Relaxed structures: Fm-3m LaS(100) on Fm-3m Co2FeAl(100)

1 cell of LaS(100) on 1 of Co2FeAl(100), with [01-1] along [011]; the film is strained by −3.8% and −3.8% in the plane and +1.1% along its normal. The learned potential PET-MAD placed the film on the substrate, for up to three pairs of terminations. DFT then relaxed up to 6 Å on each side of the interface, with the rest of the substrate held and the rest of the film rigid, and the same atoms of each slab alone.

The interface (5 Al, 10 Co, 5 Fe, 4 La and 4 S atoms), relaxed in r2SCAN+rVV10:
28
Lattice="3.9907 0 0 0 3.9907 0 0 0 38.4" pbc="T T F"
Al 0 0 6.808
Fe 1.995 1.995 6.808
Co 1.995 0 8.219
Co 0 1.995 8.219
Fe 0 0 9.63
Al 1.995 1.995 9.63
Co 1.995 0 11.041
Co 0 1.995 11.041
Al 0 0 12.452
Fe 1.995 1.995 12.452
Co 1.995 0 13.863
Co 0 1.995 13.863
Fe 0 0 15.28
Al 1.996 1.995 15.28
Co 1.996 0 16.68
Co 0.002 1.995 16.68
Al 0 3.99 18.078
Fe 1.999 1.996 18.156
Co 1.994 0.001 19.478
Co 0.008 1.994 19.477
La 3.978 3.984 21.745
S 1.983 1.989 22.677
S 3.985 3.982 25.436
La 1.989 1.987 25.523
S 1.99 1.987 28.452
La 3.986 3.981 28.456
La 1.99 1.989 31.295
S 3.986 3.985 31.572

The strained slab of Fm-3m LaS(100) alone (4 La and 4 S atoms), relaxed in r2SCAN+rVV10:
8
Lattice="3.9907 0 0 0 3.9907 0 0 0 22.4" pbc="T T F"
S 1.988 1.983 6.635
La 3.984 3.978 6.949
La 1.988 1.983 9.748
S 3.984 3.978 9.764
S 1.989 1.983 12.667
La 3.985 3.977 12.672
La 1.989 1.984 15.51
S 3.985 3.98 15.787

The interface (5 Al, 10 Co, 5 Fe, 4 La and 4 S atoms), relaxed in r2SCAN+rVV10:
28
Lattice="3.9907 0 0 0 3.9907 0 0 0 38.4" pbc="T T F"
Co 1.995 0 6.943
Co 0 1.995 6.943
Fe 0 0 8.354
Al 1.995 1.995 8.354
Co 1.995 0 9.765
Co 0 1.995 9.765
Al 0 0 11.176
Fe 1.995 1.995 11.176
Co 1.995 0 12.587
Co 0 1.995 12.587
Fe 0 0 13.998
Al 1.995 1.995 13.998
Co 1.995 0 15.418
Co 0 1.995 15.418
Al 3.989 0 16.821
Fe 1.996 1.995 16.787
Co 0.003 1.996 18.263
Co 1.992 3.99 18.263
Al 1.998 1.995 19.511
Fe 3.989 0.001 19.728
S 3.969 0.005 22.39
La 1.973 2 22.577
La 3.976 0.003 25.462
S 1.981 1.998 25.453
S 3.978 0.003 28.366
La 1.983 1.997 28.37
La 3.978 0.004 31.209
S 1.983 2 31.486
